Relaxed surfaces of AlPO4 (P4/m)

Miller indices refer to the conventional cell with roughly a = 9.1 Å, c = 2.7 Å. A slab's termination, or an adsorbate's site, needn't be the most stable one. Unless it was free, the lattice is the bulk crystal's, which may come from another functional.

A (211) slab (20 Al, 80 O and 20 P atoms), relaxed in r2SCAN with the first 44 atoms held:
120
Lattice="9.6964 0 0 -1.4845 10.6494 0 0 0 25.2745" pbc="T T F"
P 1.774 1.048 10.66
Al 6.047 6.413 10.693
O 4.769 2.487 10.849
O 3.477 4.557 10.874
O 1.077 5.908 10.932
O 7.324 9.756 10.858
O 6.955 0.671 10.978
O -0.723 7.59 11.004
O 0.014 10.216 11.389
O 0.328 1.605 11.471
O 5.657 4.636 11.547
O 4.486 6.675 11.63
O 8.727 5.57 12.041
O 5.224 9.301 12.014
O 4.908 0.333 12.087
O 2.508 1.684 12.145
O 1.216 3.755 12.169
O 6.872 7.134 12.161
Al 8.15 10.478 12.326
P 4.211 5.193 12.359
P 6.494 0.304 12.625
Al 4.322 2.01 12.561
P 8.446 7.185 12.65
Al 0.921 5.479 12.713
P 1.031 2.296 12.915
Al 5.305 7.661 12.948
O 8.067 0.355 13.114
O 4.027 3.735 13.105
O 2.735 5.805 13.13
O 6.213 1.919 13.234
O 0.335 7.156 13.188
O 8.231 8.838 13.26
O 0.756 0.815 13.645
O 9.282 2.853 13.727
O 4.915 5.885 13.803
O 3.744 7.923 13.885
O 4.166 1.582 14.342
O 7.984 6.819 14.296
O 4.482 10.549 14.27
O 1.766 2.932 14.401
O 0.474 5.003 14.425
O 6.13 8.382 14.416
Al 8.892 1.077 14.582
P 3.469 6.441 14.615
O 0.725 8.647 6.506
O 6.19 3.759 7.029
O 2.307 0.489 7.182
O 5.507 8.777 7.208
O 2.87 9.697 7.398
O 8.627 4.745 7.53
O 6.693 6.642 7.482
P 1.366 9.724 7.457
O 0.136 2.641 7.693
O 5.686 1.31 7.84
Al -0.145 7.805 7.813
Al 4.562 10.132 7.984
P 5.69 2.808 8.081
P 6.49 8.012 8.086
Al 1.413 1.604 8.239
O 7.979 8.597 8.245
P 0.09 4.083 8.258
O 1.536 4.574 8.345
Al 6.968 5.041 8.28
O 4.295 3.243 8.679
O 0.747 9.077 8.793
O -0.013 6.578 8.945
O 6.177 10.433 8.868
O 5.31 5.328 9.331
O 0.793 0.46 9.387
O 6.526 3.283 9.362
O 5.969 7.968 9.587
O 4.142 9.785 9.732
O 1.887 2.487 9.785
O -0.258 4.202 9.839
O 7.627 5.832 9.882
O 3.162 0.554 9.984
Al -0.775 9.367 9.975
P 4.938 3.949 10.152
Al 1.668 4.221 10.33
P 5.809 9.927 10.298
Al 4.83 0.632 10.367
P -0.5 6.032 10.365
P 5.743 1.458 14.909
Al 3.574 3.268 14.945
Al 0.412 6.857 14.908
P 7.646 8.212 14.976
P 0.305 3.541 15.123
O 2.081 6.935 15.29
Al 4.534 8.772 15.3
O 7.313 1.658 15.393
O 5.501 3.288 15.436
O 3.356 5.002 15.489
O -0.384 8.354 15.542
O 7.485 10.171 15.687
O -0.067 2.161 15.944
O 8.414 4.206 15.912
O 4.45 7.029 15.888
O 5.256 0.911 16.329
O 7.277 7.706 16.407
O 3.011 9.061 16.482
O 0.948 4.246 16.595
O 3.707 2.916 16.93
Al 7.971 2.448 16.994
P 5.153 3.406 17.017
Al 3.83 5.886 17.035
O 5.475 9.542 17.03
P -0.447 4.681 17.194
P 6.964 10.126 17.188
Al -0.804 8.006 17.29
O -0.443 6.18 17.435
Al 3.903 10.334 17.461
O 5.107 4.848 17.581
O 6.313 2.744 17.744
O 8.246 0.847 17.792
P 2.392 8.415 17.817
O 0.888 8.441 17.877
O 2.936 7 18.093
O 7.948 9.362 18.066
O 8.749 3.73 18.246
O 3.033 9.492 18.768

A (301) slab (24 Al, 96 O and 24 P atoms), relaxed in r2SCAN with the first 58 atoms held:
144
Lattice="9.3179 0 0 0 12.3126 0 0 0 28.061" pbc="T T F"
O 8.01 5.587 11.203
O 3.052 11.702 11.239
O 1.565 1.354 11.315
Al 7.837 0.689 11.889
P 3.004 6.831 11.901
Al 1.481 4.536 12.111
P 6.313 10.706 12.099
O 7.753 3.87 12.686
O 6.266 5.834 12.762
O 1.308 11.95 12.797
P 7.916 5.618 12.949
O 1.886 7.778 12.855
O 3.196 9.823 12.862
O 9.083 1.505 12.956
O 2.718 5.582 12.98
O 4.155 7.584 13.023
Al 6.042 7.648 12.968
O 5.163 11.706 13.008
P 1.402 1.36 13.082
O 6.6 1.396 13.051
O 0.235 5.473 13.074
Al 3.276 11.642 13.063
O 8.01 7.341 13.233
O 6.122 9.467 13.169
O 7.432 11.512 13.175
O 3.052 1.143 13.269
O 1.565 3.107 13.345
Al 7.837 2.442 13.919
P 3.004 8.584 13.932
P 6.313 0.147 14.129
Al 1.481 6.289 14.142
O 7.753 5.624 14.716
O 1.308 1.391 14.828
O 6.266 7.588 14.792
O 1.886 9.532 14.886
O 3.196 11.577 14.892
O 5.163 1.147 15.038
O 9.083 3.259 14.987
O 2.718 7.336 15.01
P 7.916 7.372 14.979
Al 6.042 9.402 14.998
Al 3.276 1.084 15.093
P 1.402 3.114 15.112
O 6.6 3.149 15.081
O 0.235 7.226 15.105
O 4.155 9.338 15.053
O 7.432 0.953 15.206
O 6.122 11.221 15.199
O 3.052 2.897 15.299
O 8.01 9.094 15.264
O 1.565 4.861 15.375
Al 7.837 4.196 15.95
P 3.004 10.338 15.962
P 6.313 1.901 16.16
Al 1.481 8.043 16.172
O 7.753 7.378 16.746
O 6.266 9.342 16.822
O 1.308 3.144 16.858
O 7.572 7.863 7.042
O 1.915 3.885 7.82
O 6.391 5.746 7.986
O 6.893 2.473 8.11
P 6.846 7.175 8.215
Al 8.995 8.326 8.159
O 1.188 7.634 8.297
O 4.484 3.725 8.357
O 0.063 1.963 8.62
Al 6.228 4.037 8.582
O 3.278 5.839 8.623
O 0.124 10.09 8.555
O 7.646 0.206 8.699
P 3.117 4.319 8.699
P 7.918 1.675 8.915
O 5.606 7.937 8.876
O 2.811 9.908 8.915
O 6.878 9.861 9.005
Al 0.832 3.441 9.223
O 8.377 4.244 9.224
P 1.469 10.479 9.235
O 7.945 7.389 9.301
Al 2.252 6.997 9.437
O 1.509 12.036 9.379
Al 7.806 11.162 9.817
O 2.526 3.79 10.062
P 6.266 8.942 10.126
O 6.324 4.181 10.407
O 7.704 2.08 10.502
O 3.092 8.05 10.703
P 8.033 4.027 10.78
O 1.296 10.167 10.792
O 5.103 9.867 10.853
O 9.048 12.003 10.936
O 0.282 3.663 11.04
O 1.744 6.172 10.965
Al 3.221 9.817 10.957
O 6.553 11.903 10.999
Al 5.841 5.793 11.065
O 6.201 7.668 11.111
P 1.41 12.09 11.093
O 4.161 5.983 11.162
O 7.402 9.752 11.22
O 1.916 11.292 16.841
O 3.117 1.064 16.95
O 5.157 2.749 16.899
Al 3.477 2.938 16.996
O 9.036 5.068 17.021
P 7.908 8.954 16.968
O 7.574 2.559 17.096
O 0.27 9.041 17.125
O 2.765 9.141 17.062
Al 6.097 11.227 17.104
O 4.215 11.177 17.208
P 1.285 4.704 17.281
O 8.022 10.877 17.269
O 6.226 0.681 17.358
O 1.614 6.652 17.559
O 2.994 4.551 17.654
P 3.052 12.102 17.935
O 6.792 4.941 17.999
Al 1.512 9.883 18.244
Al 7.065 1.734 18.624
O 7.809 9.008 18.682
O 1.373 1.342 18.76
O 0.941 4.487 18.837
Al 8.486 5.291 18.838
P 7.849 10.565 18.826
P 1.4 7.056 19.146
O 6.507 11.137 19.146
O 2.439 11.183 19.056
O 3.712 0.794 19.185
O 6.04 2.893 19.438
P 6.201 4.412 19.362
O 9.255 6.768 19.441
O 1.672 8.525 19.362
Al 3.09 4.695 19.479
O 9.194 10.954 19.506
O 4.834 5.007 19.704
O 8.13 1.098 19.764
P 2.472 1.557 19.846
Al 0.323 0.406 19.902
O 2.425 6.258 19.951
O 2.927 2.986 20.075
O 7.403 4.846 20.241
O 1.746 0.868 21.019
